Relaxed structures from a DFT study of an adlayer of C2H4 on Si-terminated MnP-type RhSi(011) (axes b < a < c)

They can include metastable forms and reference structures, such as a clean host or a free molecule. Learned potentials proposed many of the starting structures, and made any amorphous part.

A slab (C16H32Rh48Si48), relaxed in rev-vdW-DF2 with the first 48 atoms held:
144
Lattice="13.2151 0 0 -5.5688 11.9845 0 0 0 22.5" pbc="T T F"
Si 12.645 1.027 6
Si 5.431 1.414 6
Si 7.949 4.023 6
Si 0.735 4.41 6
Si 3.253 7.019 6
Si 9.255 7.406 6
Si -1.443 10.016 6
Si 4.559 10.403 6
Rh 10.353 0.718 6.726
Rh 1.421 2.201 6.726
Rh 5.657 3.714 6.726
Rh 9.94 5.197 6.726
Rh 0.961 6.71 6.726
Rh 5.244 8.194 6.726
Rh -3.735 9.707 6.726
Rh 0.548 11.19 6.726
Rh 3.475 0.243 6.992
Rh 7.711 1.756 6.992
Rh -1.221 3.239 6.992
Rh 3.015 4.752 6.992
Rh 7.298 6.235 6.992
Rh -1.681 7.748 6.992
Rh 2.602 9.231 6.992
Rh 6.838 10.744 6.992
Si 3.701 2.543 7.718
Si 9.702 2.93 7.718
Si -0.995 5.539 7.718
Si 5.006 5.926 7.718
Si 7.524 8.535 7.718
Si 0.31 8.922 7.718
Si 2.828 11.531 7.718
Si -4.386 11.918 7.718
Si 0.161 2.173 8.795
Si 6.162 2.559 8.795
Si 8.68 5.169 8.795
Si 1.466 5.556 8.795
Si 3.984 8.165 8.795
Si -3.23 8.552 8.795
Si -0.712 11.161 8.795
Si 5.289 11.548 8.795
Rh 6.848 0.35 9.521
Rh 11.084 1.863 9.521
Rh 2.152 3.346 9.521
Rh 6.388 4.859 9.521
Rh -2.544 6.343 9.521
Rh 1.692 7.856 9.521
Rh 5.975 9.339 9.521
Rh -3.004 10.852 9.521
Rh 4.252 1.422 9.762
Rh 8.454 2.957 9.762
Rh -0.444 4.419 9.763
Rh 3.758 5.953 9.763
Rh 8.075 7.415 9.762
Rh -0.938 8.949 9.762
Rh 3.379 10.411 9.763
Rh 7.581 11.946 9.763
Si 9.112 0.735 10.479
Si 1.959 1.082 10.48
Si 4.415 3.731 10.479
Si 10.478 4.078 10.479
Si -0.28 6.727 10.479
Si 5.782 7.075 10.48
Si 8.238 9.723 10.479
Si 1.086 10.07 10.479
Si 5.605 0.333 11.672
Si 11.592 0.729 11.673
Si 0.908 3.329 11.673
Si 6.896 3.725 11.672
Si 9.428 6.325 11.672
Si 2.2 6.721 11.673
Si 4.732 9.321 11.673
Si -2.496 9.717 11.672
Rh 3.242 0.092 12.179
Rh 7.673 1.481 12.178
Rh 11.76 3.088 12.18
Rh 2.977 4.476 12.179
Rh 7.065 6.085 12.179
Rh -1.719 7.473 12.179
Rh 2.369 9.08 12.18
Rh 6.8 10.469 12.179
Rh 0.571 1.067 12.475
Rh 4.987 2.466 12.474
Rh 9.09 4.064 12.475
Rh 0.291 5.461 12.475
Rh 4.394 7.059 12.475
Rh 8.81 8.458 12.475
Rh -0.302 10.056 12.474
Rh 4.114 11.454 12.475
Si 9.853 1.902 13.227
Si 2.705 2.247 13.228
Si 5.157 4.898 13.227
Si -1.991 5.243 13.228
Si 0.461 7.894 13.228
Si 6.528 8.239 13.228
Si -4.235 10.89 13.228
Si 1.832 11.235 13.228
C 0.572 1.768 14.556
H 6.681 2.474 14.606
H -0.134 2.605 14.607
C 5.623 2.761 14.555
C 9.09 4.766 14.555
H 1.983 5.471 14.607
H 8.385 5.604 14.606
C 0.925 5.757 14.556
C 4.395 7.76 14.556
H -2.712 8.467 14.607
H 3.689 8.598 14.607
C -3.769 8.754 14.555
C -0.302 10.758 14.555
H 5.806 11.464 14.608
H -1.009 11.596 14.605
C 4.748 11.75 14.556
C 10.08 1.2 14.986
C 1.972 2.158 14.986
C 5.389 4.196 14.985
C 10.491 5.155 14.986
C 0.688 7.192 14.986
C 5.795 8.149 14.986
C -4.005 10.188 14.986
C 1.098 11.149 14.986
H 0.152 0.886 15.063
H 5 2.01 15.061
H 8.671 3.884 15.061
H 0.302 5.004 15.061
H 3.975 6.878 15.062
H 8.823 8.002 15.061
H -0.721 9.876 15.061
H 4.126 10.997 15.061
H 9.132 1.322 15.536
H 2.482 1.35 15.537
H 4.444 4.319 15.539
H 10.999 4.348 15.538
H -0.259 7.314 15.537
H 6.305 7.342 15.537
H 1.606 10.343 15.54
H 8.264 10.311 15.539
H 6.722 0.098 15.568
H 10.901 1.643 15.57
H 2.028 3.09 15.57
H 6.212 4.639 15.567
H -2.668 6.087 15.57
H 1.51 7.635 15.57
H 5.851 9.081 15.57
H -3.183 10.632 15.569

A slab (C16H32Rh48Si48), relaxed in rev-vdW-DF2 with the first 48 atoms held:
144
Lattice="13.2151 0 0 -5.5688 11.9845 0 0 0 22.5" pbc="T T F"
Si 12.645 1.027 6
Si 5.431 1.414 6
Si 7.949 4.023 6
Si 0.735 4.41 6
Si 3.253 7.019 6
Si 9.255 7.406 6
Si -1.443 10.016 6
Si 4.559 10.403 6
Rh 10.353 0.718 6.726
Rh 1.421 2.201 6.726
Rh 5.657 3.714 6.726
Rh 9.94 5.197 6.726
Rh 0.961 6.71 6.726
Rh 5.244 8.194 6.726
Rh -3.735 9.707 6.726
Rh 0.548 11.19 6.726
Rh 3.475 0.243 6.992
Rh 7.711 1.756 6.992
Rh -1.221 3.239 6.992
Rh 3.015 4.752 6.992
Rh 7.298 6.235 6.992
Rh -1.681 7.748 6.992
Rh 2.602 9.231 6.992
Rh 6.838 10.744 6.992
Si 3.701 2.543 7.718
Si 9.702 2.93 7.718
Si -0.995 5.539 7.718
Si 5.006 5.926 7.718
Si 7.524 8.535 7.718
Si 0.31 8.922 7.718
Si 2.828 11.531 7.718
Si -4.386 11.918 7.718
Si 0.161 2.173 8.795
Si 6.162 2.559 8.795
Si 8.68 5.169 8.795
Si 1.466 5.556 8.795
Si 3.984 8.165 8.795
Si -3.23 8.552 8.795
Si -0.712 11.161 8.795
Si 5.289 11.548 8.795
Rh 6.848 0.35 9.521
Rh 11.084 1.863 9.521
Rh 2.152 3.346 9.521
Rh 6.388 4.859 9.521
Rh -2.544 6.343 9.521
Rh 1.692 7.856 9.521
Rh 5.975 9.339 9.521
Rh -3.004 10.852 9.521
Rh 4.224 1.387 9.752
Rh 8.434 2.917 9.752
Rh -0.472 4.383 9.752
Rh 3.738 5.913 9.752
Rh 8.047 7.379 9.752
Rh -0.958 8.909 9.752
Rh 3.351 10.376 9.752
Rh 7.561 11.905 9.752
Si 9.1 0.718 10.47
Si 1.949 1.064 10.47
Si 4.403 3.714 10.47
Si 10.468 4.06 10.47
Si -0.292 6.71 10.47
Si 5.772 7.056 10.47
Si 8.227 9.706 10.47
Si 1.076 10.053 10.47
Si 5.651 0.394 11.64
Si 11.628 0.797 11.64
Si 0.956 3.39 11.64
Si 6.931 3.793 11.64
Si 9.474 6.386 11.64
Si 2.236 6.789 11.64
Si 4.779 9.382 11.64
Si -2.461 9.785 11.64
Rh 3.363 0.094 12.311
Rh 7.624 1.591 12.311
Rh -1.333 3.09 12.311
Rh 2.928 4.587 12.311
Rh 7.186 6.086 12.311
Rh -1.768 7.583 12.311
Rh 2.49 9.082 12.311
Rh 6.751 10.579 12.311
Rh 0.697 1.111 12.404
Rh 4.973 2.599 12.403
Rh 9.216 4.107 12.403
Rh 0.277 5.595 12.403
Rh 4.521 7.103 12.404
Rh 8.796 8.591 12.403
Rh -0.176 10.099 12.403
Rh 4.1 11.587 12.403
Si 9.879 1.904 13.214
Si 2.696 2.271 13.214
Si 5.183 4.9 13.214
Si -2 5.268 13.213
Si 0.487 7.896 13.213
Si 6.519 8.263 13.214
Si -4.209 10.892 13.214
Si 1.823 11.26 13.214
C 7.021 1.479 14.432
C 12.034 2.497 14.432
C 2.324 4.475 14.432
C 7.34 5.49 14.431
C -2.371 7.471 14.432
C 2.642 8.489 14.432
C 6.146 10.467 14.432
C -2.052 11.482 14.431
H -0.477 1.646 14.49
H 5.953 1.76 14.489
H 8.043 4.638 14.486
H 1.255 4.753 14.487
H 3.346 7.638 14.49
H -3.439 7.753 14.49
H -1.349 10.63 14.486
H 5.077 10.745 14.487
C 7.229 0.044 14.941
C 10.644 2.082 14.941
C 2.537 3.041 14.942
C 5.95 5.078 14.941
C -2.162 6.036 14.941
C 1.252 8.075 14.941
C 6.359 9.034 14.941
C -3.442 11.07 14.941
H 3.97 0.341 14.97
H 7.598 2.242 14.971
H -0.731 3.341 14.971
H 2.896 5.242 14.971
H 7.793 6.333 14.97
H -1.794 8.234 14.97
H 3.092 9.333 14.971
H 6.719 11.234 14.971
H 3.499 2.948 15.472
H 10.152 2.913 15.473
H -1.202 5.939 15.475
H 5.46 5.911 15.474
H 0.76 8.905 15.473
H 7.322 8.94 15.472
H -3.932 11.903 15.474
H 2.621 11.932 15.475
H 10.646 1.196 15.595
H 1.734 2.669 15.597
H 5.951 4.192 15.596
H 10.247 5.665 15.593
H 1.254 7.188 15.595
H 5.556 8.661 15.597
H -3.441 10.184 15.596
H 0.854 11.657 15.593

A slab (C16H32Rh48Si48), relaxed in rev-vdW-DF2 with the first 48 atoms held:
144
Lattice="13.2151 0 0 -5.5688 11.9845 0 0 0 22.5" pbc="T T F"
Si 12.645 1.027 6
Si 5.431 1.414 6
Si 7.949 4.023 6
Si 0.735 4.41 6
Si 3.253 7.019 6
Si 9.255 7.406 6
Si -1.443 10.016 6
Si 4.559 10.403 6
Rh 10.353 0.718 6.726
Rh 1.421 2.201 6.726
Rh 5.657 3.714 6.726
Rh 9.94 5.197 6.726
Rh 0.961 6.71 6.726
Rh 5.244 8.194 6.726
Rh -3.735 9.707 6.726
Rh 0.548 11.19 6.726
Rh 3.475 0.243 6.992
Rh 7.711 1.756 6.992
Rh -1.221 3.239 6.992
Rh 3.015 4.752 6.992
Rh 7.298 6.235 6.992
Rh -1.681 7.748 6.992
Rh 2.602 9.231 6.992
Rh 6.838 10.744 6.992
Si 3.701 2.543 7.718
Si 9.702 2.93 7.718
Si -0.995 5.539 7.718
Si 5.006 5.926 7.718
Si 7.524 8.535 7.718
Si 0.31 8.922 7.718
Si 2.828 11.531 7.718
Si -4.386 11.918 7.718
Si 0.161 2.173 8.795
Si 6.162 2.559 8.795
Si 8.68 5.169 8.795
Si 1.466 5.556 8.795
Si 3.984 8.165 8.795
Si -3.23 8.552 8.795
Si -0.712 11.161 8.795
Si 5.289 11.548 8.795
Rh 6.848 0.35 9.521
Rh 11.084 1.863 9.521
Rh 2.152 3.346 9.521
Rh 6.388 4.859 9.521
Rh -2.544 6.343 9.521
Rh 1.692 7.856 9.521
Rh 5.975 9.339 9.521
Rh -3.004 10.852 9.521
Rh -0.484 4.362 9.734
Rh -0.947 8.938 9.673
Rh 7.561 11.912 9.748
Rh 4.229 1.389 9.756
Rh 8.444 2.926 9.76
Rh 3.739 5.929 9.769
Rh 8.044 7.378 9.75
Rh 3.329 10.351 9.811
Si -0.268 6.72 10.368
Si 9.097 0.721 10.483
Si 1.95 1.064 10.465
Si 4.406 3.72 10.472
Si 10.457 4.074 10.519
Si 5.769 7.068 10.478
Si 8.22 9.714 10.455
Si 1.062 10.017 10.557
Si 5.671 0.382 11.639
Si 0.965 3.372 11.641
Si 6.973 3.818 11.639
Si -2.447 9.797 11.628
Si 11.619 0.824 11.651
Si 9.473 6.408 11.694
Si 2.216 6.83 11.68
Si 4.739 9.409 11.679
Rh -1.742 7.587 11.996
Rh 3.377 0.094 12.301
Rh 7.633 1.63 12.321
Rh -1.328 3.121 12.336
Rh 2.939 4.581 12.317
Rh 0.289 5.576 12.282
Rh 7.183 6.108 12.316
Rh 6.746 10.6 12.308
Rh 0.701 1.109 12.401
Rh 4.994 2.599 12.397
Rh 4.52 7.108 12.441
Rh 8.795 8.606 12.379
Rh 4.085 11.615 12.434
Rh 9.255 4.173 12.495
Rh -0.174 10.092 12.499
Rh 2.474 9.063 12.667
Si 9.892 1.937 13.24
Si 2.716 2.262 13.198
Si 5.201 4.892 13.205
Si 6.545 8.298 13.21
Si -4.19 10.882 13.201
Si -1.906 5.463 13.275
Si 0.17 7.792 13.339
Si 1.794 11.33 13.29
C 6.968 1.619 14.418
H 5.894 1.895 14.449
C -1.152 2.499 14.438
C 7.357 5.507 14.43
C -2.038 11.485 14.415
H -0.455 1.641 14.485
C 2.381 4.414 14.461
H 1.327 4.723 14.536
H 8.076 4.665 14.494
H 4.146 7.547 14.506
C 3.089 7.874 14.474
C 6.272 10.518 14.455
H -1.333 10.629 14.475
H 5.229 10.858 14.554
H 2.375 7.075 14.662
H 7.523 2.407 14.944
C 2.562 2.97 14.944
C 5.972 5.071 14.935
C 6.452 9.074 14.946
C 2.794 9.194 14.858
C -3.424 11.066 14.928
C 7.174 0.207 14.972
H 3.984 0.341 14.956
C 10.678 2.094 14.963
H -0.685 3.34 14.967
H 3.003 5.136 15.002
H 7.798 6.356 14.97
H 6.904 11.253 14.971
C -1.552 6.167 15.06
C -0.316 7.134 15.122
H 3.607 9.874 15.111
H -2.47 6.712 15.34
H 7.435 8.942 15.43
H 1.848 9.398 15.365
H 8.133 0.137 15.514
H 3.513 2.842 15.487
H 10.197 2.928 15.502
H 5.477 5.886 15.488
H -3.914 11.897 15.463
H 10.682 1.206 15.615
H 1.74 2.596 15.574
H 5.986 4.177 15.578
H 0.536 6.602 15.577
H -3.417 10.179 15.581
H 0.8 11.843 15.641
H 5.677 8.73 15.651
H -1.429 5.355 15.798
H -0.539 7.99 15.783

A slab (C18H36Rh48Si48), relaxed in rev-vdW-DF2 with the first 48 atoms held:
150
Lattice="13.2151 0 0 -5.5688 11.9845 0 0 0 22.5" pbc="T T F"
Si 12.645 1.027 6
Si 5.431 1.414 6
Si 7.949 4.023 6
Si 0.735 4.41 6
Si 3.253 7.019 6
Si 9.255 7.406 6
Si -1.443 10.016 6
Si 4.559 10.403 6
Rh 10.353 0.718 6.726
Rh 1.421 2.201 6.726
Rh 5.657 3.714 6.726
Rh 9.94 5.197 6.726
Rh 0.961 6.71 6.726
Rh 5.244 8.194 6.726
Rh -3.735 9.707 6.726
Rh 0.548 11.19 6.726
Rh 3.475 0.243 6.992
Rh 7.711 1.756 6.992
Rh -1.221 3.239 6.992
Rh 3.015 4.752 6.992
Rh 7.298 6.235 6.992
Rh -1.681 7.748 6.992
Rh 2.602 9.231 6.992
Rh 6.838 10.744 6.992
Si 3.701 2.543 7.718
Si 9.702 2.93 7.718
Si -0.995 5.539 7.718
Si 5.006 5.926 7.718
Si 7.524 8.535 7.718
Si 0.31 8.922 7.718
Si 2.828 11.531 7.718
Si -4.386 11.918 7.718
Si 0.161 2.173 8.795
Si 6.162 2.559 8.795
Si 8.68 5.169 8.795
Si 1.466 5.556 8.795
Si 3.984 8.165 8.795
Si -3.23 8.552 8.795
Si -0.712 11.161 8.795
Si 5.289 11.548 8.795
Rh 6.848 0.35 9.521
Rh 11.084 1.863 9.521
Rh 2.152 3.346 9.521
Rh 6.388 4.859 9.521
Rh -2.544 6.343 9.521
Rh 1.692 7.856 9.521
Rh 5.975 9.339 9.521
Rh -3.004 10.852 9.521
Rh 4.248 1.416 9.756
Rh 8.452 2.956 9.762
Rh -0.445 4.42 9.77
Rh 3.765 5.956 9.768
Rh 8.057 7.402 9.793
Rh -0.943 8.944 9.766
Rh 3.376 10.406 9.756
Rh 7.577 11.942 9.754
Si 10.474 4.078 10.444
Si 9.101 0.729 10.474
Si 1.951 1.084 10.468
Si 4.417 3.729 10.464
Si -0.274 6.73 10.483
Si 5.792 7.052 10.534
Si 8.236 9.723 10.476
Si 1.084 10.067 10.472
Si 9.379 6.361 11.644
Si 5.597 0.315 11.664
Si 11.57 0.717 11.654
Si 0.896 3.335 11.667
Si 6.872 3.713 11.665
Si 2.218 6.719 11.664
Si 4.727 9.306 11.661
Si -2.508 9.714 11.676
Rh 3.227 0.09 12.161
Rh 7.652 1.464 12.176
Rh 11.748 3.077 12.182
Rh 2.961 4.469 12.153
Rh -1.732 7.459 12.205
Rh 2.374 9.069 12.166
Rh 6.783 10.479 12.165
Rh 4.949 2.433 12.449
Rh 7.131 6.004 12.431
Rh 0.547 1.075 12.456
Rh 9.089 4.017 12.471
Rh 0.31 5.479 12.493
Rh 4.42 7.035 12.507
Rh 8.791 8.5 12.484
Rh -0.31 10.041 12.463
Rh 4.097 11.439 12.465
Si -2.018 5.23 12.976
Si 9.826 1.865 13.216
Si 2.676 2.241 13.211
Si 0.482 7.905 13.225
Si 6.505 8.287 13.245
Si -4.247 10.917 13.207
Si 1.82 11.221 13.223
Si 5.097 4.826 13.266
C 0.534 1.767 14.535
C 7.925 5.696 14.49
C 1.014 5.787 14.55
C -0.316 10.729 14.549
C 4.724 11.728 14.547
H -0.168 2.609 14.593
C 5.411 2.632 14.569
C 8.583 4.399 14.567
H 2.079 5.531 14.592
H 8.623 6.519 14.638
C 4.404 7.751 14.593
H 3.599 8.493 14.637
C -3.852 8.856 14.608
H 5.779 11.433 14.593
H -1.022 11.568 14.596
H 6.466 2.356 14.678
H -2.829 8.47 14.687
H 7.943 3.559 14.854
H 0.109 0.887 15.04
C 10.073 1.183 14.973
H 4.787 1.857 15.037
C 1.937 2.15 14.968
C 5.119 4.053 15.018
H 0.401 5.008 15.024
C 0.722 7.203 14.982
C 5.752 8.308 14.999
C -3.978 10.318 14.985
C 1.084 11.122 14.98
H 9.534 4.379 15.112
H 7.017 5.812 15.086
H 4.107 6.827 15.11
H -0.737 9.85 15.059
H 4.096 10.985 15.059
H 8.661 8.215 15.152
H 4.096 4.15 15.417
H 5.71 9.31 15.449
H 2.439 1.338 15.519
H 9.135 1.319 15.537
H 10.906 1.621 15.545
H -0.243 7.281 15.509
H 1.597 10.312 15.526
H -3.095 10.742 15.487
H 6.707 0.064 15.572
H 1.994 3.077 15.559
H 1.515 7.679 15.58
H -4.876 10.522 15.591
H 6.31 7.642 15.674
H 5.821 4.444 15.771
H 11.227 3.795 16.549
H 10.074 5.997 16.665
C -1.511 4.675 16.989
C -2.13 5.853 17.052
H -0.502 4.534 17.382
H -1.653 6.726 17.503

A slab (C18H36Rh48Si48), relaxed in rev-vdW-DF2 with the first 48 atoms held:
150
Lattice="13.2151 0 0 -5.5688 11.9845 0 0 0 22.5" pbc="T T F"
Si 12.645 1.027 6
Si 5.431 1.414 6
Si 7.949 4.023 6
Si 0.735 4.41 6
Si 3.253 7.019 6
Si 9.255 7.406 6
Si -1.443 10.016 6
Si 4.559 10.403 6
Rh 10.353 0.718 6.726
Rh 1.421 2.201 6.726
Rh 5.657 3.714 6.726
Rh 9.94 5.197 6.726
Rh 0.961 6.71 6.726
Rh 5.244 8.194 6.726
Rh -3.735 9.707 6.726
Rh 0.548 11.19 6.726
Rh 3.475 0.243 6.992
Rh 7.711 1.756 6.992
Rh -1.221 3.239 6.992
Rh 3.015 4.752 6.992
Rh 7.298 6.235 6.992
Rh -1.681 7.748 6.992
Rh 2.602 9.231 6.992
Rh 6.838 10.744 6.992
Si 3.701 2.543 7.718
Si 9.702 2.93 7.718
Si -0.995 5.539 7.718
Si 5.006 5.926 7.718
Si 7.524 8.535 7.718
Si 0.31 8.922 7.718
Si 2.828 11.531 7.718
Si -4.386 11.918 7.718
Si 0.161 2.173 8.795
Si 6.162 2.559 8.795
Si 8.68 5.169 8.795
Si 1.466 5.556 8.795
Si 3.984 8.165 8.795
Si -3.23 8.552 8.795
Si -0.712 11.161 8.795
Si 5.289 11.548 8.795
Rh 6.848 0.35 9.521
Rh 11.084 1.863 9.521
Rh 2.152 3.346 9.521
Rh 6.388 4.859 9.521
Rh -2.544 6.343 9.521
Rh 1.692 7.856 9.521
Rh 5.975 9.339 9.521
Rh -3.004 10.852 9.521
Rh -0.97 8.883 9.728
Rh 3.373 10.397 9.674
Rh 7.557 11.908 9.748
Rh 4.242 1.404 9.761
Rh 8.421 2.889 9.814
Rh -0.466 4.395 9.76
Rh 3.755 5.934 9.847
Rh 8.039 7.373 9.75
Si 1.953 1.077 10.443
Si 8.218 9.705 10.438
Si 1.081 10.079 10.351
Si 9.076 0.694 10.536
Si 4.396 3.721 10.516
Si 10.475 4.053 10.481
Si -0.263 6.698 10.523
Si 5.757 7.075 10.557
Si 11.606 0.783 11.638
Si 0.983 3.434 11.634
Si 9.509 6.368 11.627
Si 4.785 9.37 11.633
Si -2.465 9.769 11.605
Si 5.705 0.412 11.66
Si 6.965 3.771 11.664
Si 2.28 6.783 11.695
Rh 2.455 9.108 12.001
Rh -0.206 10.115 12.248
Rh 3.369 0.093 12.255
Rh -1.301 3.098 12.31
Rh 7.222 6.089 12.319
Rh -1.733 7.585 12.317
Rh 8.835 8.579 12.344
Rh 6.77 10.569 12.305
Rh 0.691 1.113 12.361
Rh 9.248 4.099 12.438
Rh 2.926 4.55 12.448
Rh 4.987 2.611 12.466
Rh 0.338 5.655 12.504
Rh 4.084 11.567 12.463
Rh 7.616 1.565 12.663
Rh 4.525 7.138 12.689
Si -4.184 10.904 13.15
Si 2.695 2.205 13.194
Si -1.959 5.276 13.227
Si 9.952 1.885 13.271
Si 5.256 4.914 13.316
Si 0.577 8.104 13.286
Si 6.626 8.284 13.259
Si 1.827 10.977 13.302
H -0.333 1.634 14.444
C -1.056 2.472 14.415
H 0.963 4.267 14.394
C 7.521 5.529 14.421
H 2.384 6.758 14.428
C -2.431 7.458 14.403
H -3.521 7.638 14.419
C -2.072 11.504 14.393
C 6.287 1.628 14.479
H 5.573 2.469 14.538
C 2.058 4.169 14.478
H 8.295 4.739 14.47
H 3.543 8.993 14.486
C 6.41 10.483 14.468
H -1.342 10.685 14.466
H 5.834 0.655 14.643
H 5.321 10.579 14.619
C 3.433 6.853 14.696
C 4.069 8.074 14.735
H 3.886 0.388 14.937
C 7.622 1.856 14.86
H 7.935 6.406 14.938
H -1.948 8.281 14.942
C -3.448 11.049 14.888
H 6.892 11.349 14.943
C 10.799 2.033 14.958
C 2.433 2.767 14.967
H -0.61 3.312 14.962
C 6.182 5.048 14.991
C -2.129 6.056 14.95
C 6.921 9.121 14.956
H 7.939 2.861 15.139
H 2.418 4.953 15.138
C 0.793 8.881 15.087
H 8.012 9.148 15.089
C 1.427 10.315 15.105
H 8.18 1.051 15.343
H 3.843 6.037 15.286
H -1.144 6.03 15.448
H 4.951 8.171 15.353
H -3.962 11.85 15.444
H 3.383 2.788 15.526
H 10.327 2.847 15.533
H -0.217 8.93 15.526
H -3.417 10.149 15.519
H 10.83 1.131 15.59
H 1.664 2.265 15.574
H 6.256 4.152 15.626
H 10.325 5.659 15.641
H 5.734 5.842 15.608
H 0.754 10.999 15.646
H 1.371 8.203 15.732
H 2.37 10.308 15.681
H 6.49 8.772 15.909

A slab (C18H36Rh48Si48), relaxed in rev-vdW-DF2 with the first 48 atoms held:
150
Lattice="13.2151 0 0 -5.5688 11.9845 0 0 0 22.5" pbc="T T F"
Si 12.645 1.027 6
Si 5.431 1.414 6
Si 7.949 4.023 6
Si 0.735 4.41 6
Si 3.253 7.019 6
Si 9.255 7.406 6
Si -1.443 10.016 6
Si 4.559 10.403 6
Rh 10.353 0.718 6.726
Rh 1.421 2.201 6.726
Rh 5.657 3.714 6.726
Rh 9.94 5.197 6.726
Rh 0.961 6.71 6.726
Rh 5.244 8.194 6.726
Rh -3.735 9.707 6.726
Rh 0.548 11.19 6.726
Rh 3.475 0.243 6.992
Rh 7.711 1.756 6.992
Rh -1.221 3.239 6.992
Rh 3.015 4.752 6.992
Rh 7.298 6.235 6.992
Rh -1.681 7.748 6.992
Rh 2.602 9.231 6.992
Rh 6.838 10.744 6.992
Si 3.701 2.543 7.718
Si 9.702 2.93 7.718
Si -0.995 5.539 7.718
Si 5.006 5.926 7.718
Si 7.524 8.535 7.718
Si 0.31 8.922 7.718
Si 2.828 11.531 7.718
Si -4.386 11.918 7.718
Si 0.161 2.173 8.795
Si 6.162 2.559 8.795
Si 8.68 5.169 8.795
Si 1.466 5.556 8.795
Si 3.984 8.165 8.795
Si -3.23 8.552 8.795
Si -0.712 11.161 8.795
Si 5.289 11.548 8.795
Rh 6.848 0.35 9.521
Rh 11.084 1.863 9.521
Rh 2.152 3.346 9.521
Rh 6.388 4.859 9.521
Rh -2.544 6.343 9.521
Rh 1.692 7.856 9.521
Rh 5.975 9.339 9.521
Rh -3.004 10.852 9.521
Rh 4.248 1.441 9.741
Rh 8.059 7.402 9.732
Rh 8.46 2.971 9.76
Rh -0.44 4.421 9.774
Rh 3.754 5.939 9.777
Rh -0.936 8.954 9.752
Rh 3.392 10.415 9.758
Rh 7.569 11.906 9.771
Si 1.902 1.113 10.448
Si 9.112 0.739 10.457
Si 4.392 3.728 10.527
Si 10.476 4.103 10.48
Si -0.286 6.74 10.469
Si 5.785 7.084 10.483
Si 1.099 10.06 10.465
Si 8.245 9.662 10.654
Si 5.607 0.331 11.625
Si 11.599 0.711 11.638
Si 0.961 3.33 11.666
Si 6.888 3.768 11.663
Si 9.4 6.477 11.701
Si 2.227 6.678 11.681
Si 4.816 9.328 11.689
Si -2.524 9.725 11.676
Rh 3.27 0.103 12.027
Rh 7.654 1.491 12.13
Rh 11.763 3.105 12.2
Rh 7.093 6.157 12.209
Rh -1.715 7.502 12.174
Rh 2.397 9.059 12.157
Rh 2.99 4.432 12.296
Rh 9.083 4.089 12.447
Rh -0.284 10.05 12.438
Rh 6.842 10.511 12.354
Rh 4.102 11.441 12.443
Rh 5.022 2.453 12.502
Rh 0.287 5.469 12.452
Rh 4.394 7.061 12.475
Rh 0.587 1.129 12.562
Rh 8.883 8.676 12.905
Si 9.78 1.891 13.173
Si -2.031 5.293 13.189
Si 0.482 7.89 13.204
Si 1.842 11.22 13.16
Si 5.174 4.928 13.259
Si 6.535 8.28 13.336
Si 2.796 2.011 13.407
Si -4.016 11.1 13.448
H -1.018 2.942 14.147
C -0.11 2.326 14.333
H 11.923 0.572 14.523
H 6.899 2.632 14.476
C 5.815 2.795 14.508
C 9.102 4.652 14.55
C 4.218 7.795 14.513
H 3.531 8.653 14.53
C -0.187 10.753 14.504
H -0.818 11.64 14.505
C -0.309 0.984 14.649
H 8.419 5.502 14.645
C 0.854 5.769 14.564
C 4.363 11.681 14.604
H 0.711 2.923 14.732
H 1.886 5.409 14.659
H -2.559 7.45 14.739
C -3.167 8.344 14.818
H 5.343 11.255 14.844
C 1.213 11.082 14.946
C 9.771 1.173 14.956
H 5.334 1.963 15.04
H 8.665 3.775 15.049
C 5.462 4.186 14.994
C 10.523 4.986 14.969
H 3.745 6.936 15.011
C 0.696 7.221 14.974
C 5.603 8.146 15.003
H -2.603 9.253 14.998
H -0.658 9.907 15.024
H 0.161 5.079 15.066
H 3.61 11.033 15.066
C 2.674 1.2 15.209
C 8.7 8.258 15.157
C -3.269 11.664 15.177
H 8.759 1.376 15.348
H -2.357 11.081 15.339
H 0.305 0.483 15.384
H 11.037 4.102 15.379
H 8.263 7.282 15.371
H 1.712 10.228 15.431
H 4.498 4.208 15.531
H -0.235 7.401 15.537
H 1.544 7.632 15.542
H 6.238 4.667 15.61
H 6.049 7.309 15.565
H 5.65 9.052 15.633
H 8.19 9.108 15.613
H 1.299 11.975 15.585
H 3.661 1.317 15.686
H 10.501 1.567 15.681
H -2.611 5.794 15.712
H 1.978 1.758 15.855
H -3.92 11.404 16.032
